Relaxed structures: amorphous Al54Sr46 oxynitride with 31% N

A learned potential made each cell by melting and quenching, and DFT then relaxed it at 0 K.

A cell of the glass, with its volume free (Al26N16O37Sr22), relaxed in r2SCAN+rVV10:
101
Lattice="11.409 0 0 0 11.409 0 0 0 11.409" pbc="T T T"
Al 7.457 2.651 0.057
N 8.05 0.756 0.383
N 5.587 3.242 0.353
Sr 2.188 3.602 0.48
N 9.725 9.532 0.541
Al 9.761 11.365 0.728
Al 10.265 4.07 0.902
Sr 5.713 5.763 0.921
N 5.629 10.783 0.894
O 8.627 3.581 1.026
O 10.527 5.853 1.167
Al 2.017 7.347 1.348
O 3.777 7.632 1.339
O 1.993 1.097 1.53
O 1.083 8.839 1.575
O 11.378 2.98 1.775
Sr 7.386 8.862 1.801
Al 6.813 0.389 1.926
Al 10.799 9.383 1.95
Al 5.142 2.837 2.064
Sr 3.404 10.458 2.065
O 7.852 6.478 2.311
Al 0.471 1.354 2.4
Al 9.671 6.454 2.599
N 10.811 11.22 2.562
O 3.672 3.634 2.662
N 6.311 1.843 2.887
N 1.96 6.764 3.092
Al 3.773 7.298 3.182
N 10.397 8.053 3.241
O 7.552 10.776 3.181
Sr 8.428 3.041 3.438
Sr 0.961 4.554 3.532
O 10.057 5.061 3.623
N 5.023 6.032 3.607
Al 0.834 8.117 3.599
O 4.107 8.908 3.731
Al 6.841 6.296 3.79
O 0.731 1.493 4.188
Al 4.093 4.526 4.213
Al 0.166 11.136 4.383
O 7.414 4.887 4.624
N 1.32 9.594 4.614
O 7.218 7.671 4.789
Sr 8.749 9.555 4.789
Sr 6.213 0.52 4.992
Al 3.208 9.551 5.113
O 5.051 3.414 5.2
O 2.608 4.575 5.186
Sr 2.928 2.06 5.61
Sr 9.325 6.212 5.649
N 3.88 11.147 5.664
O 7.714 2.474 5.838
Al 6.632 3.863 5.827
O 3.153 7.938 6.045
N 10.717 10.848 5.993
Sr 10.537 2.35 6.219
Sr 5.451 6.978 6.319
Al 0.492 9.458 6.371
O 11.085 7.886 6.742
O 7.879 10.858 6.692
O 10.368 4.605 7.09
Sr 1.256 5.341 7.143
O 6.506 4.842 7.284
Al 9.534 10.969 7.442
O 1.334 2.707 7.459
O 8.399 7.282 7.604
Al 2.88 8.343 7.705
O 1.688 9.672 7.706
O 9.615 1.206 8.035
Sr 3.709 11.187 8.035
Sr 7.289 1.552 8.076
Al 9.936 7.965 8.13
Sr 6.958 9.231 8.16
O 4.156 2.236 8.275
O 4.484 8.776 8.265
Al 2.533 2.778 8.739
Sr 8.726 5.129 8.76
O 2.137 7.178 8.758
N 9.672 9.678 8.764
Sr 5.311 4.185 9.217
O 2.629 4.492 9.287
O 6.068 11.294 9.424
Sr 11.005 2.219 9.537
O 7.615 3.202 9.798
Al 2.801 6.104 9.924
N 10.242 7.256 9.863
Sr 0.581 9.373 10.014
N 2.07 1.897 10.224
O 4.461 6.247 10.366
Al 9.08 8.802 10.408
N 7.25 8.927 10.644
O 10.977 4.35 10.681
Sr 4.636 8.808 10.693
Sr 4.5 1.12 10.761
Al 11.137 6.126 10.916
O 2.624 10.551 10.931
Al 6.909 10.766 10.92
O 11.229 0.416 11.192
Al 1.592 0.547 11.279
O 1.567 6.36 11.3

A cell of the glass, with its volume free (Al27N17O37Sr22), relaxed in r2SCAN+rVV10:
103
Lattice="11.5503 0 0 0 11.5503 0 0 0 11.5503" pbc="T T T"
N 4.942 4.391 0.025
O 7.451 2.634 0.071
O 10.137 9.253 0.205
O 5.459 9.588 0.306
N 2.807 2.16 0.433
Sr 6.13 6.948 0.484
Al 3.758 9.338 0.545
N 0.283 0.926 0.632
N 1.641 6.609 0.588
Al 6.282 3.612 0.927
O 3.107 11.031 0.963
Al 3.856 3.577 1.23
Al 1.858 0.841 1.548
O 3.737 8.081 1.746
O 7.186 4.822 1.826
Sr 10.873 7.424 1.825
Al 2.679 6.681 2.016
Sr 5.63 0.137 2.148
O 9.967 5.089 2.121
Sr 9.972 0.005 2.199
O 5.222 2.727 2.219
O 8.195 7.451 2.208
O 3.247 4.896 2.311
Sr 0.001 3.295 2.515
Al 8.441 5.738 2.618
O 7.689 10.381 2.624
O 1.686 0.969 3.244
Al 7.605 8.708 3.352
O 10.951 10.048 3.651
O 10.053 1.825 3.768
N 2.296 6.905 3.829
O 5.942 8.369 3.861
Al 2.919 5.174 4.031
Sr 3.79 9.193 3.963
Sr 6.357 3.782 4.136
O 1.593 4.044 4.344
O 8.106 5.572 4.341
N 10.763 7.123 4.505
O 4.844 11.403 4.455
Sr 3.253 1.832 4.714
Al 0.881 6.773 4.935
Al 10.419 8.937 4.87
O 4.357 4.875 4.974
N 8.531 8.621 5.03
Sr 0.113 0.376 5.15
Al 9.092 6.813 5.184
Sr 7.304 11.023 5.226
Sr 9.316 3.267 5.522
Sr 5.92 6.885 5.711
Al 1.113 4.216 6.029
O 5.073 2.388 6.227
O 11.352 9.433 6.347
N 1.258 6.053 6.545
Al 4.552 4.107 6.608
N 11.428 3.082 6.735
N 6.535 4.374 6.706
O 8.846 6.251 6.836
N 2.086 0.687 6.865
N 8.004 1.555 6.858
Sr 4.589 0.205 7.041
N 2.634 3.671 7.082
Al 6.602 2.625 7.268
Al 1.419 2.327 7.525
O 4.233 8.121 7.593
N 6.634 10.457 7.655
Al 7.663 5.273 7.819
Al 2.391 5.373 7.846
Sr 1.836 8.362 7.842
O 4.198 5.4 7.877
Sr 8.139 8.528 7.856
O 9.62 11.09 7.925
Al 10.872 9.933 7.972
Al 7.915 0.116 8.065
Sr 10.747 5.873 8.287
O 6.623 6.671 8.273
Al 1.848 0.253 8.646
Al 4.927 6.812 8.584
Sr 10.002 2.077 8.681
O 8.78 4.346 8.836
O 0.814 10.385 8.799
O 5.896 2.309 8.898
O 10.425 8.471 8.864
N 1.135 1.847 9.293
Sr 5.123 9.649 9.428
N 1.791 6.001 9.453
O 3.362 0.002 9.591
Sr 3.848 3.469 9.677
O 7.991 0.609 9.807
O 4.488 7.077 10.238
Al 6.698 1.67 10.344
O 7.978 8.183 10.366
Al 9.748 7.994 10.512
Al 2.741 7.054 10.692
O 2.738 8.876 10.716
N 10.512 6.394 10.814
Al 0.608 5.628 10.986
Al 0.994 2.239 11.068
Al 3.724 0.677 11.188
O 5.45 0.794 11.249
Sr 0.653 10.149 11.162
O 0.274 3.862 11.327
Sr 9.259 4.389 11.356
Sr 7.85 10.188 11.533

A cell of the glass, with its volume free (Al24N16O34Sr22), relaxed in r2SCAN+rVV10:
96
Lattice="11.1754 0 0 0 11.1754 0 0 0 11.1754" pbc="T T T"
Sr 2.423 0.922 0.089
Sr 7.074 1.193 0.107
Sr 2.971 7.083 0.113
Al 0.91 9.444 0.19
O 2.775 9.647 0.258
O 4.829 2.281 0.414
O 5.747 10.086 0.742
N 10.167 6.574 1.141
Al 8.363 6.947 1.332
O 8.366 3.139 1.376
O 5.229 7.409 1.355
O 3.433 4.382 1.627
Al 1.695 4.989 1.766
O 7.889 8.628 1.831
O 8.674 0.438 1.872
Sr 6.194 4.202 1.907
Al 6.154 8.812 1.937
O 0.341 9.184 1.88
Sr 11.021 1.826 1.995
Sr 4.808 0.478 2.447
O 2.111 0.976 2.409
Al 0.175 7.422 2.36
O 7.557 5.943 2.517
N 1.89 6.693 2.511
Al 8.208 1.922 2.696
O 0.776 3.961 2.871
O 6.513 2.036 3.112
Sr 9.398 4.834 3.433
Sr 4.263 6.719 3.43
Sr 9.35 9.819 3.368
O 5.419 9.219 3.497
Sr 1.737 10.281 3.794
O 9.396 2.39 3.86
Sr 2.926 2.853 3.853
O 10.538 7.307 3.92
O 4.207 0.842 4.577
O 4.534 4.698 4.937
Sr 1.037 5.605 4.891
O 10.828 10.957 5.147
Al 6.082 9.002 5.163
O 7.816 9.258 5.214
Sr 6.199 2.332 5.504
O 5.794 7.243 5.497
O 7.296 4.657 5.636
Sr 10.642 2.316 5.895
O 1.81 3.168 5.862
Al 5.799 5.52 5.873
Sr 9.325 7.393 5.92
Al 4.012 11.1 6.032
N 10.108 4.95 6.332
N 2.307 10.602 6.348
N 5.246 9.832 6.632
Al 0.53 10.443 6.616
Al 8.466 4.329 6.949
O 8.339 2.474 7.032
N 0.08 8.789 7.138
Sr 8.832 10.407 7.053
O 4.625 1.248 7.184
O 1.562 6.125 7.28
Sr 3.2 4.44 7.391
O 5.358 5.454 7.607
Sr 2.197 1.575 7.691
Al 0.075 5.232 7.743
Sr 2.471 8.421 7.721
O 11.122 0.554 7.952
Sr 6.238 7.913 7.963
Al 5.495 11.075 8.101
Al 7.697 1.763 8.539
O 0.607 3.743 8.477
N 8.829 8.247 8.511
N 7.927 5.06 8.569
Al 10.689 8.165 8.705
N 7.213 11.16 8.71
Al 6.186 4.582 9.033
N 6.268 2.74 9.176
O 10.414 6.119 9.202
Al 8.574 6.595 9.269
N 4.346 0.1 9.606
Al 10.721 1 9.663
O 9.094 1.682 9.727
Al 4.691 1.947 9.683
N 3.124 3.032 9.737
Al 1.395 3.641 10.028
O 4.858 8.19 9.969
N 0.709 8.078 10.169
O 0.422 2.259 10.643
Sr 9.404 3.943 10.572
N 5.175 5.202 10.554
Sr 8.384 9.54 10.672
Al 4.45 9.807 10.681
O 0.046 10.862 10.746
Al 0.06 6.466 10.832
N 7.632 6.993 10.792
Al 5.839 6.853 10.945
N 1.258 5.087 11.116
Al 4.014 3.904 11.165

A cell of the glass, with its volume free (Al26N16O37Sr22), relaxed in r2SCAN+rVV10:
101
Lattice="11.3319 0 0 0 11.3319 0 0 0 11.3319" pbc="T T T"
N 3.225 0.727 0.018
N 9.152 8.824 0.013
N 0.314 10.54 0.085
Al 5.12 0.255 0.167
O 10.388 4.363 0.279
O 5.606 9.955 0.257
Sr 5.59 3.449 0.405
N 2.004 5.193 0.435
Al 9.765 10.499 0.438
O 4.764 5.826 0.607
O 2.686 9.082 0.646
Sr 11.195 1.739 0.713
N 7.793 6.184 0.928
O 7.786 2.206 1.673
Al 3.512 1.249 1.825
Al 2.39 4.073 1.808
Al 6.122 6.102 1.841
O 5.208 0.728 1.906
O 3.708 2.966 1.866
Sr 2.938 7.001 2.006
O 9.552 10.789 2.287
O 0.265 7.395 2.384
Sr 1.007 10.057 2.36
O 1.014 3.129 2.47
Sr 8.884 8.113 2.456
Sr 4.534 9.64 2.519
O 6.251 4.475 2.601
Sr 10.864 5.08 2.602
Al 7.592 3.406 2.94
O 2.813 0.183 3.017
N 5.421 7.284 3.1
Sr 7.082 0.362 3.443
O 2.564 4.939 3.425
O 8.98 4.22 3.608
Al 10.137 10.792 3.971
Al 1.655 3.489 4.139
Al 0.491 7.823 4.111
O 2.106 8.704 4.086
O 10.536 9.076 4.131
N 0.299 0.421 4.411
O 7.073 2.533 4.396
Sr 4.812 3.481 4.41
Al 2.204 0.777 4.579
O 8.007 7.454 4.624
Al 6.305 7.918 4.589
O 5.733 9.642 4.824
N 2.775 2.413 4.964
O 8.889 0.012 5.086
O 0.277 3.872 5.131
Sr 9.662 2.477 5.192
Sr 7.911 5.26 5.459
Sr 3.401 6.345 5.45
N 0.657 6.785 5.525
Al 2.11 9.372 5.754
Al 0.442 11.18 6.16
N 2.351 11.17 6.223
Al 0.264 5.22 6.29
O 5.825 7.509 6.302
Sr 9.66 8.245 6.367
O 3.381 8.518 6.548
Al 5.097 9.215 6.53
O 0.482 9.472 6.594
Al 8.856 0.249 6.863
O 4.812 4.482 6.902
O 10.678 0.821 7.175
Sr 1.6 2.473 7.21
O 1.977 4.902 7.184
N 9.935 5.082 7.177
O 8.058 1.707 7.355
O 8.766 10.097 7.682
N 5.064 10.414 7.914
Al 3.289 10.954 7.937
Sr 5.633 1.875 8.133
Sr 1.634 7.419 8.085
Al 3.545 4.749 8.183
Sr 6.202 6.158 8.363
O 3.212 1.295 8.521
O 10.597 7.833 8.609
Al 10.182 6.119 8.693
Sr 9.716 2.66 8.911
Sr 10.84 10.238 8.991
N 3.731 6.359 9.106
O 2.309 10.017 9.213
O 0.321 5.72 9.578
Sr 7.305 10.236 9.597
N 3.887 3.675 9.767
O 8.817 6.028 9.834
O 6.751 7.885 9.779
Al 2.766 2.158 10.04
N 0.975 2.703 10.023
Sr 4.429 8.583 10.038
O 6.265 1.263 10.611
O 7.94 3.424 10.577
Al 0.69 4.412 10.664
Al 3.552 5.352 10.653
N 9.185 0.625 10.753
Al 8.063 7.441 10.834
Al 2.098 10.5 10.955
Al 8.707 4.896 11.239
Sr 0.14 7.696 11.204
Al 7.901 1.744 11.289

A cell of the glass, with its volume free (Al26N16O37Sr22), relaxed in r2SCAN+rVV10:
101
Lattice="11.3829 0 0 0 11.3829 0 0 0 11.3829" pbc="T T T"
Al 6.494 0.971 0.186
Al 2.596 7.569 0.422
Sr 6.118 5.124 0.524
O 4.071 6.558 0.501
Sr 8.992 10.679 0.469
N 10.969 5.368 0.602
Sr 2.625 10.964 0.628
Sr 3.748 2.494 0.744
O 8.598 3.496 0.836
N 7.881 8.466 0.837
O 5.146 11.321 0.753
N 0.183 10.242 0.876
Al 9.213 5.156 0.959
Sr 5.46 8.824 1.062
O 2.211 4.144 1.474
O 10.148 1.443 1.628
N 7.361 0.83 1.813
Al 0.954 5.442 1.779
Al 8.559 2.191 2.069
Al 11.36 0.264 2.165
N 1.802 7.141 2.179
O 8.585 5.888 2.407
Al 7.896 7.51 2.372
Al 5.753 0.186 2.527
O 5.423 4.012 2.566
Sr 10.889 8.519 2.611
N 1.392 1.417 2.788
O 6.197 7.095 2.824
O 2.876 10.015 2.836
Sr 3.924 5.834 2.933
N 4.358 1.293 2.996
Al 1.816 3.247 2.98
O 0.504 4.443 3.282
Al 2.338 8.363 3.505
Al 2.807 0.512 3.587
N 5.873 10.015 3.645
O 10.634 10.87 3.576
O 8.745 8.319 3.726
O 8.497 2.745 3.763
Al 4.74 2.906 3.774
O 3.093 3.584 4.126
Sr 7.232 4.867 4.194
Al 5.832 8.102 4.274
Al 4.131 9.961 4.277
Sr 10.701 2.548 4.406
N 3.943 8.075 4.436
Sr 8.374 10.766 4.464
O 1.028 8.423 4.702
Sr 0.631 5.934 5.187
N 3.045 11.084 5.239
O 5.617 3.001 5.273
Al 8.616 7.818 5.448
Sr 0.525 10.783 5.63
N 6.829 7.421 5.652
O 9.716 6.522 6.035
O 10.098 1.176 6.321
Sr 7.647 2.314 6.269
O 9.16 9.293 6.33
Sr 3.843 1.598 6.568
N 11.126 3.958 6.698
Sr 2.761 8.312 6.734
O 7.213 0.064 7.221
Al 9.731 5.116 7.197
O 8.111 4.479 7.255
O 1.665 6.22 7.355
Sr 6.529 9.204 7.437
Al 11.05 2.251 7.48
N 1.271 1.31 7.705
Sr 6.56 6.209 7.922
Al 0.675 4.9 8.128
Sr 10.35 8.04 8.059
Sr 9.373 11.277 8.264
O 6.439 2.242 8.403
O 4.497 8.021 8.43
O 2.519 10.084 8.549
Al 6.428 0.502 8.738
N 10.486 5.695 8.828
O 3.827 2.347 8.928
O 10.078 2.121 8.994
Al 2.092 2.382 9.045
O 7.902 8.018 9.04
O 5.179 10.709 9.026
Al 1.345 11.316 8.956
Al 3.956 9.457 9.338
O 11.343 10.19 9.312
Al 5.297 3.074 9.395
Sr 3.221 5.943 9.419
N 1.533 4.02 9.453
O 5.445 4.786 9.507
Sr 8.34 3.605 9.624
O 7.488 0.394 10.185
O 1.778 1.107 10.339
Al 11.161 6.375 10.457
N 1.279 7.501 10.543
O 10.156 8.012 10.6
Al 8.402 7.616 10.688
Al 0.235 9.089 10.779
O 5.844 2.549 11.026
O 8.256 5.85 10.964
O 3.504 9.037 11.036
Sr 11.33 2.872 11.154

A cell of the glass, with its volume free (Al27N17O37Sr22), relaxed in r2SCAN+rVV10:
103
Lattice="11.4814 0 0 0 11.4814 0 0 0 11.4814" pbc="T T T"
Sr 7.09 5.822 0.239
O 0.695 6.485 0.414
O 9.115 0.246 0.496
Sr 8.63 8.717 0.517
Al 0.078 8.075 0.709
O 2.137 0.221 0.943
O 7.573 3.5 0.919
Sr 2.571 2.664 0.992
Sr 3.246 6.636 1.037
Sr 10.505 4.703 1.072
Al 5.475 9.743 1.326
Al 5.804 3.548 1.353
N 8.883 6.559 1.772
O 7.088 9.576 1.946
Sr 11.296 10.979 1.905
O 4.592 8.379 2.087
Sr 7.514 0.482 2.211
O 2.31 4.668 2.222
O 5.731 5.219 2.204
N 11.272 8.432 2.53
N 4.706 10.993 2.521
Al 2.863 11.305 2.462
N 5.681 2.392 2.753
Al 10.132 7.025 3.016
O 10.114 2.983 3.126
O 11.166 5.549 3.337
O 9.46 11.429 3.332
O 2.95 1.487 3.367
Sr 7.696 4.018 3.436
Sr 6.711 7.601 3.365
N 2.295 9.952 3.504
Al 4.856 1.054 3.624
Al 1.453 5.342 3.563
Al 4.055 9.367 3.614
Sr 4.195 4.155 3.791
Al 1.168 8.56 3.849
Al 10.002 1.422 4.036
N 2.106 6.933 4.19
O 0.23 1.005 4.283
Al 10.752 4.103 4.347
Al 1.63 2.031 4.44
N 1.07 3.813 4.748
O 9.586 7.225 4.701
Sr 9.662 9.642 4.852
O 8.604 1.848 5.018
O 7.116 5.987 5.013
N 4.651 8.537 5.194
O 5.262 0.722 5.274
O 0.376 8.883 5.43
Al 3.463 7.147 5.451
O 7.448 9.204 5.522
N 9.588 4.522 5.693
N 4.188 5.464 5.821
Al 8.694 6.159 5.764
O 2.233 1.868 6.09
Sr 0.34 6.596 6.113
Al 8.445 3.108 6.222
Al 5.95 5.407 6.22
Sr 7.344 0.055 6.395
Al 6.105 8.571 6.403
Sr 1.148 10.944 6.351
N 6.681 3.74 6.46
Al 1.162 3.214 6.644
O 10 11.162 6.882
Sr 4.296 1.738 7.198
O 2.676 7.181 7.242
O 6.066 6.948 7.298
Al 3.278 5.434 7.378
O 1.696 4.662 7.453
O 8.722 6.671 7.502
N 11.403 2.485 7.701
Al 10.087 1.173 7.875
N 8.536 2.276 7.927
O 6.205 9.605 7.968
Al 7.021 3.309 8.199
Sr 10.103 4.733 8.346
O 1.291 9.404 8.342
Sr 10.221 8.924 8.362
Al 7.248 6.515 8.566
O 0.121 6.786 8.577
Sr 3.926 9.191 8.606
Al 1.583 7.721 8.712
O 3.562 0.02 8.811
O 4 4.774 8.797
O 5.757 2.43 9.113
N 6.984 4.829 9.323
N 10.686 0.703 9.616
Al 0.166 2.299 9.555
Al 6.868 9.443 9.616
Al 5.232 4.066 9.807
O 8.461 10.156 9.752
O 7.242 7.71 9.904
Sr 1.737 4.972 10.002
O 2.71 7.454 10.027
Sr 1.475 11.085 10.125
O 1.751 2.381 10.272
O 10.746 3.638 10.389
Sr 4.638 0.911 10.624
Sr 8.625 2.261 10.622
Al 9.848 10.931 10.611
O 5.691 9.954 10.964
N 10.941 9.467 11.163
N 4.615 3.701 11.461
